Relaxed structures from a DFT study of the reaction SiCl2(g) + H* → SiHCl2* (insertion in a surface bond) at a surface Si atom on H-covered Si(111)

They can include metastable forms and reference structures, such as a clean host or a free molecule. Learned potentials proposed many of the starting structures, and made any amorphous part.

A slab (Cl2H18Si73), relaxed in r2SCAN+rVV10 with the first 27 atoms held:
93
Lattice="11.5311 0 0 -5.7655 9.9862 0 0 0 27.5" pbc="T T F"
H 0 0 6
H 3.844 0 6
H 7.687 0 6
H -1.922 3.329 6
H 1.922 3.329 6
H 5.765 3.329 6
H -3.844 6.657 6
H 0 6.657 6
H 3.844 6.657 6
Si 0 0 7.49
Si 3.844 0 7.49
Si 7.687 0 7.49
Si -1.922 3.329 7.49
Si 1.922 3.329 7.49
Si 5.765 3.329 7.49
Si -3.844 6.657 7.49
Si 0 6.657 7.49
Si 3.844 6.657 7.49
Si 0 2.219 8.275
Si 3.844 2.219 8.275
Si 7.687 2.219 8.275
Si -1.922 5.548 8.275
Si 1.922 5.548 8.275
Si 5.766 5.548 8.275
Si -3.844 8.877 8.275
Si 0 8.877 8.275
Si 3.844 8.877 8.275
Si 0.002 2.22 10.625
Si 3.845 2.219 10.624
Si 7.687 2.219 10.623
Si -1.921 5.548 10.626
Si 1.923 5.547 10.624
Si 5.766 5.547 10.624
Si -3.841 8.877 10.625
Si 0 8.877 10.624
Si 3.842 8.875 10.623
Si 1.924 1.11 11.411
Si 5.766 1.109 11.411
Si 9.61 1.109 11.404
Si 0.002 4.439 11.414
Si 3.845 4.437 11.411
Si 7.688 4.438 11.41
Si -1.919 7.766 11.414
Si 1.921 7.765 11.412
Si 5.766 7.766 11.404
Si 1.926 1.11 13.765
Si 5.767 1.108 13.764
Si 9.611 1.104 13.753
Si 0.005 4.439 13.769
Si 3.845 4.436 13.764
Si 7.687 4.436 13.763
Si -1.917 7.768 13.769
Si 1.922 7.765 13.767
Si 5.764 7.768 13.753
Si 7.691 0 14.547
Si -1.919 3.322 14.537
Si -3.845 6.659 14.538
Si 3.847 6.656 14.546
Si -5.763 9.985 14.541
Si 3.847 0 14.557
Si 1.926 3.327 14.557
Si 5.767 3.327 14.552
Si 0.002 6.656 14.567
Si 3.848 0 16.911
Si 7.694 -0.001 16.896
Si 1.927 3.327 16.911
Si 5.768 3.326 16.904
Si 9.615 3.303 16.888
Si 0.024 6.668 16.931
Si 3.849 6.659 16.896
Si 7.67 6.67 16.889
Si -5.763 9.984 16.889
Si -1.929 5.54 17.571
Si 0.009 2.21 17.668
Si 3.848 2.217 17.674
Si 7.688 2.215 17.666
Si 1.943 5.543 17.682
Si 5.765 5.544 17.666
Si -3.844 8.883 17.668
Si 0.009 8.891 17.681
Si 3.85 8.876 17.661
H -2.055 5.467 19.115
H -0.005 2.19 19.161
H 3.852 2.219 19.169
H 7.7 2.217 19.161
H 1.976 5.555 19.172
H 5.772 5.554 19.161
H -3.868 8.881 19.161
H 0.036 8.913 19.172
H 3.852 8.877 19.155
Si -2.144 5.415 21.013
Cl -0.18 4.669 21.174
Cl -1.803 7.488 21.174

A slab (Cl2H18Si73), relaxed in r2SCAN+rVV10 with the first 27 atoms held:
93
Lattice="11.5311 0 0 -5.7655 9.9862 0 0 0 27.5" pbc="T T F"
H 0 0 6
H 3.844 0 6
H 7.687 0 6
H -1.922 3.329 6
H 1.922 3.329 6
H 5.765 3.329 6
H -3.844 6.657 6
H 0 6.657 6
H 3.844 6.657 6
Si 0 0 7.49
Si 3.844 0 7.49
Si 7.687 0 7.49
Si -1.922 3.329 7.49
Si 1.922 3.329 7.49
Si 5.765 3.329 7.49
Si -3.844 6.657 7.49
Si 0 6.657 7.49
Si 3.844 6.657 7.49
Si 0 2.219 8.275
Si 3.844 2.219 8.275
Si 7.687 2.219 8.275
Si -1.922 5.548 8.275
Si 1.922 5.548 8.275
Si 5.766 5.548 8.275
Si -3.844 8.877 8.275
Si 0 8.877 8.275
Si 3.844 8.877 8.275
Si 0 2.219 10.624
Si 3.845 2.219 10.624
Si 7.688 2.22 10.625
Si -1.922 5.549 10.626
Si 1.923 5.549 10.624
Si 5.767 5.549 10.624
Si -3.843 8.878 10.624
Si 0 8.878 10.625
Si 3.844 8.877 10.624
Si 1.924 1.109 11.41
Si 5.767 1.11 11.41
Si 9.61 1.111 11.41
Si 0 4.439 11.411
Si 3.845 4.438 11.41
Si 7.689 4.439 11.411
Si -1.92 7.768 11.411
Si 1.923 7.769 11.411
Si 5.766 7.768 11.407
Si 1.925 1.112 13.763
Si 5.768 1.111 13.764
Si 9.609 1.111 13.763
Si 0 4.439 13.765
Si 3.846 4.44 13.762
Si 7.688 4.438 13.764
Si -1.92 7.77 13.763
Si 1.922 7.77 13.764
Si 5.768 7.77 13.759
Si 0.003 0.001 14.546
Si 1.923 3.329 14.547
Si -3.844 6.659 14.546
Si 3.847 6.659 14.547
Si 3.846 0.002 14.552
Si 7.689 0.002 14.552
Si -1.921 3.329 14.552
Si 5.768 3.33 14.553
Si 0.001 6.659 14.551
Si 3.846 0.003 16.905
Si 7.688 0.002 16.907
Si -1.922 3.33 16.905
Si 1.927 3.33 16.898
Si 5.768 3.33 16.906
Si -3.845 6.661 16.897
Si 0 6.662 16.904
Si 3.851 6.662 16.899
Si -5.762 9.983 16.897
Si 0.004 2.217 17.653
Si 3.847 2.222 17.67
Si 7.689 2.22 17.674
Si 5.77 5.55 17.666
Si -1.923 5.552 17.656
Si 1.928 5.552 17.651
Si -3.84 8.878 17.667
Si 0.001 8.88 17.673
Si 3.846 8.88 17.667
H 1.941 5.552 19.149
H 0.014 2.204 19.15
H 3.839 2.226 19.167
H 7.688 2.224 19.169
H -1.937 5.563 19.151
H 5.772 5.555 19.162
H -3.846 8.874 19.162
H -0.001 8.883 19.168
H 3.852 8.876 19.163
Si 0.273 4.317 21.278
Cl -1.643 3.544 21.556
Cl -0.061 6.357 21.555
